Relaxed structures from a DFT study of Ti(N(CH3)2)2Cp adsorbed on Si-terminated C49-TiSi2(021) (axes a < c < b)

They can include metastable forms and reference structures, such as a clean host or a free molecule. Learned potentials proposed many of the starting structures, and made any amorphous part.

A slab (C9H17N2Si84Ti43), relaxed in rev-vdW-DF2 with the first 70 atoms held:
155
Lattice="14.5656 0 0 -6.4782 13.0456 0 0 0 27.5" pbc="T T F"
Si 7.088 1.365 6
Si 4.082 3.228 6
Si 1.076 5.092 6
Si -1.93 6.956 6
Si 9.629 8.819 6
Si 6.623 10.683 6
Si 3.616 12.547 6
Si 0.186 0.299 6.371
Si 11.745 2.163 6.371
Si 8.739 4.027 6.371
Si 5.732 5.89 6.371
Si 2.726 7.754 6.371
Si -0.28 9.618 6.371
Si -3.286 11.481 6.371
Ti 4.557 0.638 7.026
Ti 1.551 2.502 7.026
Ti -1.455 4.365 7.026
Ti 10.104 6.229 7.026
Ti 7.098 8.092 7.026
Ti 4.091 9.956 7.026
Ti 1.085 11.82 7.026
Ti 9.312 1.595 7.299
Ti 6.306 3.459 7.299
Ti 3.3 5.322 7.299
Ti 0.293 7.186 7.299
Ti -2.713 9.05 7.299
Ti 8.846 10.913 7.299
Ti 5.84 12.777 7.299
Si 2.124 0.07 7.954
Si -0.882 1.933 7.954
Si 10.677 3.797 7.954
Si 7.671 5.661 7.954
Si 4.665 7.524 7.954
Si 1.658 9.388 7.954
Si -1.348 11.252 7.954
Si 6.78 0.868 8.325
Si 3.774 2.732 8.325
Si 0.768 4.595 8.325
Si -2.238 6.459 8.325
Si 9.321 8.323 8.325
Si 6.315 10.186 8.325
Si 3.309 12.05 8.325
Si 10.971 0.914 9.162
Si 7.964 2.778 9.162
Si 4.958 4.641 9.162
Si 1.952 6.505 9.162
Si -1.054 8.369 9.162
Si -4.061 10.232 9.162
Si 7.499 12.096 9.162
Si 1.062 1.712 9.533
Si 12.621 3.576 9.533
Si 9.615 5.44 9.533
Si 6.608 7.303 9.533
Si 3.602 9.167 9.533
Si 0.596 11.031 9.533
Si -2.41 12.894 9.533
Ti 8.439 0.187 10.188
Ti 5.433 2.051 10.188
Ti 2.427 3.915 10.188
Ti -0.579 5.778 10.188
Ti -3.586 7.642 10.188
Ti 7.974 9.506 10.188
Ti 4.967 11.369 10.188
Ti 13.194 1.145 10.46
Ti 10.188 3.008 10.46
Ti 7.182 4.872 10.46
Ti 4.176 6.736 10.46
Ti 1.169 8.599 10.46
Ti -1.837 10.463 10.46
Ti -4.843 12.326 10.46
Si 2.994 1.472 11.137
Si -0.018 3.349 11.144
Si 5.548 8.928 11.143
Si 2.527 10.791 11.137
Si -0.478 12.655 11.138
Si 11.546 5.211 11.167
Si 8.552 7.067 11.167
Si 10.63 0.369 11.516
Si 7.623 2.227 11.517
Si 4.622 4.094 11.516
Si 1.647 5.959 11.495
Si -1.347 7.851 11.47
Si -4.395 9.74 11.47
Si 7.145 11.58 11.495
Si 0.259 0.451 12.31
Si 11.816 2.279 12.316
Si 8.806 4.135 12.312
Si 5.805 6.006 12.316
Si 2.829 7.887 12.31
Si -0.201 9.744 12.354
Si -3.209 11.608 12.355
Si 4.957 1.281 12.807
Si 1.971 3.14 12.794
Si 4.476 10.616 12.793
Si 1.483 12.464 12.808
Si -1.049 5.031 12.886
Si 7.512 8.752 12.885
Si 10.514 6.887 12.967
Ti -2.661 9.134 13.216
Ti 9.339 1.632 13.338
Ti 6.327 3.499 13.339
Ti 3.342 5.377 13.337
Ti 0.399 7.235 13.255
Ti 8.842 11.028 13.256
Ti 5.87 12.838 13.337
Ti 2.501 0.647 13.612
Ti -0.508 2.554 13.609
Ti 11.028 4.372 13.579
Ti 8.031 6.23 13.579
Ti 5.054 8.135 13.609
Ti 2.007 9.982 13.612
Ti -0.983 11.841 13.592
Si 0.905 4.688 14.318
Si -1.96 6.881 14.313
Si 9.574 8.754 14.31
Si 6.335 10.35 14.318
Si 6.826 0.943 14.356
Si 3.832 2.803 14.364
Si 3.347 12.133 14.364
Si 0.107 0.204 14.624
Si 11.67 2.047 14.63
Si 8.646 3.877 14.622
Si 5.663 5.771 14.631
Si 2.676 7.641 14.624
Si -0.413 9.41 14.697
Si -3.417 11.271 14.697
H 10.798 5.578 16.09
H 9.276 6.548 16.091
N -2.004 6.792 16.161
N 9.523 8.672 16.16
Ti -2.657 9.158 16.196
H -0.267 5.602 16.512
H 0.038 7.358 16.47
H 7.66 9.65 16.521
H 9.068 10.743 16.456
H -2.313 4.751 16.685
C 11.703 5.708 16.697
H 7.865 7.445 16.691
C 8.969 7.408 16.699
C -0.674 6.59 16.791
C 8.727 9.757 16.79
H -1.111 11.736 16.925
C -1.601 10.913 17.442
H 11.403 5.924 17.737
H 9.303 7.246 17.739
H 0.06 9.438 17.687
H -3.685 11.677 17.703
C -0.988 9.69 17.824
C -2.965 10.873 17.834
H -0.771 6.613 17.887
H 8.805 9.692 17.885
C -1.977 8.897 18.462
C -3.192 9.623 18.468
H -1.837 7.915 18.903
H -4.121 9.279 18.912

A slab (C9H17N2Si84Ti43), relaxed in rev-vdW-DF2 with the first 70 atoms held:
155
Lattice="14.5656 0 0 -6.4782 13.0456 0 0 0 27.5" pbc="T T F"
Si 7.088 1.365 6
Si 4.082 3.228 6
Si 1.076 5.092 6
Si -1.93 6.956 6
Si 9.629 8.819 6
Si 6.623 10.683 6
Si 3.616 12.547 6
Si 0.186 0.299 6.371
Si 11.745 2.163 6.371
Si 8.739 4.027 6.371
Si 5.732 5.89 6.371
Si 2.726 7.754 6.371
Si -0.28 9.618 6.371
Si -3.286 11.481 6.371
Ti 4.557 0.638 7.026
Ti 1.551 2.502 7.026
Ti -1.455 4.365 7.026
Ti 10.104 6.229 7.026
Ti 7.098 8.092 7.026
Ti 4.091 9.956 7.026
Ti 1.085 11.82 7.026
Ti 9.312 1.595 7.299
Ti 6.306 3.459 7.299
Ti 3.3 5.322 7.299
Ti 0.293 7.186 7.299
Ti -2.713 9.05 7.299
Ti 8.846 10.913 7.299
Ti 5.84 12.777 7.299
Si 2.124 0.07 7.954
Si -0.882 1.933 7.954
Si 10.677 3.797 7.954
Si 7.671 5.661 7.954
Si 4.665 7.524 7.954
Si 1.658 9.388 7.954
Si -1.348 11.252 7.954
Si 6.78 0.868 8.325
Si 3.774 2.732 8.325
Si 0.768 4.595 8.325
Si -2.238 6.459 8.325
Si 9.321 8.323 8.325
Si 6.315 10.186 8.325
Si 3.309 12.05 8.325
Si 10.971 0.914 9.162
Si 7.964 2.778 9.162
Si 4.958 4.641 9.162
Si 1.952 6.505 9.162
Si -1.054 8.369 9.162
Si -4.061 10.232 9.162
Si 7.499 12.096 9.162
Si 1.062 1.712 9.533
Si 12.621 3.576 9.533
Si 9.615 5.44 9.533
Si 6.608 7.303 9.533
Si 3.602 9.167 9.533
Si 0.596 11.031 9.533
Si -2.41 12.894 9.533
Ti 8.439 0.187 10.188
Ti 5.433 2.051 10.188
Ti 2.427 3.915 10.188
Ti -0.579 5.778 10.188
Ti -3.586 7.642 10.188
Ti 7.974 9.506 10.188
Ti 4.967 11.369 10.188
Ti 13.194 1.145 10.46
Ti 10.188 3.008 10.46
Ti 7.182 4.872 10.46
Ti 4.176 6.736 10.46
Ti 1.169 8.599 10.46
Ti -1.837 10.463 10.46
Ti -4.843 12.326 10.46
Si 2.992 1.476 11.132
Si -0.011 3.337 11.134
Si 8.541 7.063 11.142
Si 5.534 8.932 11.133
Si 2.535 10.79 11.129
Si -0.475 12.663 11.131
Si 11.557 5.203 11.159
Si 10.635 0.358 11.515
Si 7.627 2.236 11.533
Si 4.609 4.096 11.512
Si 1.619 5.966 11.506
Si -1.373 7.849 11.493
Si -4.384 9.71 11.499
Si 7.165 11.559 11.509
Si 0.258 0.423 12.317
Si 11.826 2.269 12.287
Si 5.792 6.011 12.295
Si 2.806 7.872 12.315
Si -0.2 9.748 12.301
Si -3.213 11.604 12.326
Si 8.78 4.099 12.456
Si 4.952 1.29 12.791
Si 1.957 3.153 12.805
Si 10.461 6.847 12.822
Si 7.475 8.761 12.815
Si 4.499 10.616 12.811
Si 1.493 12.459 12.782
Si -1.026 4.99 12.859
Ti 9.352 1.616 13.331
Ti 6.3 3.518 13.326
Ti 3.321 5.379 13.323
Ti 0.345 7.247 13.316
Ti -2.678 9.093 13.329
Ti 8.871 10.977 13.327
Ti 5.88 12.827 13.333
Ti 2.49 0.666 13.597
Ti -0.506 2.528 13.597
Ti 11.075 4.357 13.562
Ti 7.988 6.271 13.592
Ti 5.033 8.13 13.596
Ti 2.036 9.983 13.593
Ti -0.981 11.852 13.589
Si 6.864 0.978 14.289
Si 3.835 2.819 14.347
Si -2.11 6.627 14.328
Si 9.445 8.558 14.281
Si 0.871 4.7 14.36
Si 6.371 10.307 14.36
Si 3.35 12.154 14.351
Si 0.116 0.182 14.633
Si 11.673 2.04 14.589
Si 5.626 5.782 14.599
Si 2.652 7.638 14.63
Si -0.337 9.517 14.601
Si -3.367 11.359 14.643
Si 8.918 4.183 14.981
Ti 10.021 6.602 15.772
H 12.252 4.409 16.228
N -2.31 6.54 16.167
H 6.4 3.733 16.346
N 8.46 3.262 16.407
H 7.518 8.394 16.489
H -2.097 8.609 16.632
H -0.583 7.653 16.736
H 6.758 2.057 16.812
H -0.804 5.165 16.799
C -1.906 5.259 16.791
H 10.435 2.683 16.892
C 7.108 3.107 16.907
H 7.248 5.766 16.907
C -1.672 7.639 16.922
H 9.223 1.375 17.031
C 8.249 7.749 16.974
C 9.398 2.459 17.178
C 8.11 6.36 17.187
C 9.493 8.158 17.534
H 9.892 9.171 17.522
H -2.276 5.214 17.828
C 9.266 5.897 17.882
H 7.06 3.384 17.979
H -1.821 7.494 18.001
C 10.095 7.019 18.119
H 9.451 4.883 18.223
H 9.28 2.671 18.258
H 11.027 7.002 18.672

A slab (C9H17N2Si84Ti43, net moment 0.4 μB), relaxed in rev-vdW-DF2 with the first 70 atoms held:
155
Lattice="14.5656 0 0 -6.4782 13.0456 0 0 0 27.5" pbc="T T F"
Si 7.088 1.365 6
Si 4.082 3.228 6
Si 1.076 5.092 6
Si -1.93 6.956 6
Si 9.629 8.819 6
Si 6.623 10.683 6
Si 3.616 12.547 6
Si 0.186 0.299 6.371
Si 11.745 2.163 6.371
Si 8.739 4.027 6.371
Si 5.732 5.89 6.371
Si 2.726 7.754 6.371
Si -0.28 9.618 6.371
Si -3.286 11.481 6.371
Ti 4.557 0.638 7.026
Ti 1.551 2.502 7.026
Ti -1.455 4.365 7.026
Ti 10.104 6.229 7.026
Ti 7.098 8.092 7.026
Ti 4.091 9.956 7.026
Ti 1.085 11.82 7.026
Ti 9.312 1.595 7.299
Ti 6.306 3.459 7.299
Ti 3.3 5.322 7.299
Ti 0.293 7.186 7.299
Ti -2.713 9.05 7.299
Ti 8.846 10.913 7.299
Ti 5.84 12.777 7.299
Si 2.124 0.07 7.954
Si -0.882 1.933 7.954
Si 10.677 3.797 7.954
Si 7.671 5.661 7.954
Si 4.665 7.524 7.954
Si 1.658 9.388 7.954
Si -1.348 11.252 7.954
Si 6.78 0.868 8.325
Si 3.774 2.732 8.325
Si 0.768 4.595 8.325
Si -2.238 6.459 8.325
Si 9.321 8.323 8.325
Si 6.315 10.186 8.325
Si 3.309 12.05 8.325
Si 10.971 0.914 9.162
Si 7.964 2.778 9.162
Si 4.958 4.641 9.162
Si 1.952 6.505 9.162
Si -1.054 8.369 9.162
Si -4.061 10.232 9.162
Si 7.499 12.096 9.162
Si 1.062 1.712 9.533
Si 12.621 3.576 9.533
Si 9.615 5.44 9.533
Si 6.608 7.303 9.533
Si 3.602 9.167 9.533
Si 0.596 11.031 9.533
Si -2.41 12.894 9.533
Ti 8.439 0.187 10.188
Ti 5.433 2.051 10.188
Ti 2.427 3.915 10.188
Ti -0.579 5.778 10.188
Ti -3.586 7.642 10.188
Ti 7.974 9.506 10.188
Ti 4.967 11.369 10.188
Ti 13.194 1.145 10.46
Ti 10.188 3.008 10.46
Ti 7.182 4.872 10.46
Ti 4.176 6.736 10.46
Ti 1.169 8.599 10.46
Ti -1.837 10.463 10.46
Ti -4.843 12.326 10.46
Si 3 1.479 11.12
Si -0.015 3.34 11.139
Si 11.549 5.209 11.146
Si 8.543 7.069 11.141
Si -0.475 12.655 11.141
Si 5.528 8.934 11.156
Si 2.542 10.791 11.152
Si 10.637 0.391 11.514
Si 7.63 2.231 11.514
Si 4.616 4.087 11.514
Si 1.611 5.962 11.518
Si -1.382 7.827 11.517
Si -4.373 9.692 11.495
Si 7.179 11.607 11.491
Si 0.274 0.438 12.308
Si 11.828 2.308 12.32
Si 8.811 4.145 12.317
Si 5.805 5.995 12.308
Si 2.798 7.876 12.316
Si -0.201 9.745 12.323
Si -3.219 11.595 12.36
Si 4.964 1.294 12.798
Si 1.956 3.16 12.797
Si -1.043 5.026 12.834
Si 10.513 6.9 12.83
Si 7.488 8.754 12.821
Si 1.482 12.483 12.812
Si 4.51 10.612 12.905
Ti 9.347 1.661 13.341
Ti 6.345 3.503 13.323
Ti 3.332 5.372 13.323
Ti 0.332 7.247 13.344
Ti -2.662 9.1 13.318
Ti 8.92 10.989 13.281
Ti 5.882 12.881 13.325
Ti 2.489 0.693 13.533
Ti -0.482 2.493 13.605
Ti 11.05 4.412 13.613
Ti 8.039 6.267 13.587
Ti 5.026 8.077 13.579
Ti 2.035 9.997 13.62
Ti -1.003 11.861 13.618
Si 3.831 2.832 14.336
Si 9.368 8.51 14.338
Si 6.599 10.549 14.3
Si 3.348 12.207 14.349
Si 6.822 0.967 14.363
Si 0.844 4.669 14.366
Si -2.175 6.578 14.366
Si 11.692 2.066 14.634
Si 8.669 3.924 14.631
Si 5.666 5.717 14.61
Si 2.654 7.631 14.627
Si -0.356 9.517 14.637
Si 0.192 0.131 14.739
Si -3.424 11.379 14.708
H 7.161 8.099 15.912
H 5.39 8.412 16.058
N 6.63 10.156 16.115
Ti 8.94 10.72 16.256
C 6.405 8.722 16.399
H 2.56 0.292 16.504
H 5.456 11.897 16.502
N -6.026 12.938 16.601
H -3.114 8.953 16.727
H 1.539 1.718 16.819
H 4.625 10.37 16.796
H 12.94 0.266 16.935
C 5.597 10.885 16.891
C 1.665 0.643 17.033
C -3.904 9.416 17.314
C 13.904 0.422 17.423
H 9.099 7.821 17.352
H 6.423 8.53 17.485
H -0.541 1.511 17.553
C 9.414 8.821 17.637
H -3.037 11.412 17.824
C -3.866 10.713 17.891
H 5.875 10.925 17.957
H 1.817 0.516 18.117
C 8.678 9.755 18.413
H 7.411 12.997 18.42
C -5.091 10.917 18.573
H 7.691 9.603 18.841
H -5.376 11.804 19.131

A slab (C9H17N2Si84Ti43), relaxed in rev-vdW-DF2 with the first 70 atoms held:
155
Lattice="14.5656 0 0 -6.4782 13.0456 0 0 0 27.5" pbc="T T F"
Si 7.088 1.365 6
Si 4.082 3.228 6
Si 1.076 5.092 6
Si -1.93 6.956 6
Si 9.629 8.819 6
Si 6.623 10.683 6
Si 3.616 12.547 6
Si 0.186 0.299 6.371
Si 11.745 2.163 6.371
Si 8.739 4.027 6.371
Si 5.732 5.89 6.371
Si 2.726 7.754 6.371
Si -0.28 9.618 6.371
Si -3.286 11.481 6.371
Ti 4.557 0.638 7.026
Ti 1.551 2.502 7.026
Ti -1.455 4.365 7.026
Ti 10.104 6.229 7.026
Ti 7.098 8.092 7.026
Ti 4.091 9.956 7.026
Ti 1.085 11.82 7.026
Ti 9.312 1.595 7.299
Ti 6.306 3.459 7.299
Ti 3.3 5.322 7.299
Ti 0.293 7.186 7.299
Ti -2.713 9.05 7.299
Ti 8.846 10.913 7.299
Ti 5.84 12.777 7.299
Si 2.124 0.07 7.954
Si -0.882 1.933 7.954
Si 10.677 3.797 7.954
Si 7.671 5.661 7.954
Si 4.665 7.524 7.954
Si 1.658 9.388 7.954
Si -1.348 11.252 7.954
Si 6.78 0.868 8.325
Si 3.774 2.732 8.325
Si 0.768 4.595 8.325
Si -2.238 6.459 8.325
Si 9.321 8.323 8.325
Si 6.315 10.186 8.325
Si 3.309 12.05 8.325
Si 10.971 0.914 9.162
Si 7.964 2.778 9.162
Si 4.958 4.641 9.162
Si 1.952 6.505 9.162
Si -1.054 8.369 9.162
Si -4.061 10.232 9.162
Si 7.499 12.096 9.162
Si 1.062 1.712 9.533
Si 12.621 3.576 9.533
Si 9.615 5.44 9.533
Si 6.608 7.303 9.533
Si 3.602 9.167 9.533
Si 0.596 11.031 9.533
Si -2.41 12.894 9.533
Ti 8.439 0.187 10.188
Ti 5.433 2.051 10.188
Ti 2.427 3.915 10.188
Ti -0.579 5.778 10.188
Ti -3.586 7.642 10.188
Ti 7.974 9.506 10.188
Ti 4.967 11.369 10.188
Ti 13.194 1.145 10.46
Ti 10.188 3.008 10.46
Ti 7.182 4.872 10.46
Ti 4.176 6.736 10.46
Ti 1.169 8.599 10.46
Ti -1.837 10.463 10.46
Ti -4.843 12.326 10.46
Si 2.991 1.476 11.127
Si -0.011 3.345 11.133
Si 11.547 5.207 11.133
Si 8.544 7.066 11.136
Si 5.538 8.922 11.132
Si -0.482 12.659 11.134
Si 2.526 10.786 11.185
Si 10.643 0.384 11.513
Si 7.623 2.238 11.511
Si 4.627 4.096 11.506
Si 1.627 5.992 11.513
Si -1.361 7.845 11.518
Si -4.408 9.692 11.51
Si 7.17 11.549 11.51
Si 0.262 0.415 12.318
Si 11.823 2.292 12.316
Si 8.807 4.146 12.319
Si 5.808 6.011 12.309
Si -3.219 11.598 12.319
Si 2.79 7.916 12.354
Si -0.138 9.749 12.368
Si 4.937 1.311 12.793
Si 1.966 3.15 12.785
Si -1.067 5.036 12.792
Si 10.504 6.884 12.801
Si 7.515 8.744 12.817
Si 4.524 10.58 12.826
Si 1.454 12.486 12.848
Ti 9.342 1.673 13.321
Ti 6.336 3.522 13.328
Ti 3.341 5.36 13.295
Ti -2.713 9.101 13.302
Ti 8.883 10.971 13.342
Ti 5.903 12.838 13.313
Ti 0.354 7.228 13.378
Ti 2.495 0.676 13.595
Ti -0.502 2.538 13.601
Ti 11.045 4.404 13.599
Ti 8.038 6.261 13.602
Ti 5.024 8.111 13.592
Ti -1.004 11.862 13.593
Ti 2.084 9.997 13.869
Si 3.471 12.282 14.171
Si 6.782 1.031 14.328
Si 0.817 4.701 14.288
Si 3.826 2.854 14.353
Si -2.177 6.581 14.354
Si 9.393 8.415 14.364
Si 6.402 10.262 14.366
Si 0.125 0.194 14.637
Si 11.692 2.064 14.631
Si 8.669 3.923 14.636
Si 5.654 5.768 14.621
Si -3.374 11.369 14.636
Si -0.502 9.405 14.653
Si 2.713 7.509 14.792
H 0.369 11.804 16.247
N 2.074 10.528 16.271
H 1.928 12.648 16.307
H 4.128 9.954 16.351
Ti 1.101 8.752 16.513
N 2.641 7.142 16.645
H 2.9 5.034 16.747
H 1.204 5.564 16.659
C 1.378 11.76 16.67
H 3.804 11.618 16.844
H 4.484 8.205 16.886
H -2.012 8.39 16.862
C 3.414 10.584 16.892
C 2.184 5.807 17.081
H 4.534 6.498 17.348
C 3.908 7.407 17.363
C -1.116 8.518 17.466
H -0.983 10.733 17.698
H -0.471 6.415 17.794
H 1.314 11.843 17.77
C -0.581 9.75 17.928
C -0.312 7.474 17.979
H 3.382 10.29 17.959
H 2.122 5.769 18.181
H 3.709 7.674 18.416
C 0.556 9.466 18.724
C 0.723 8.059 18.757
H 1.188 10.193 19.229
H 1.497 7.527 19.305
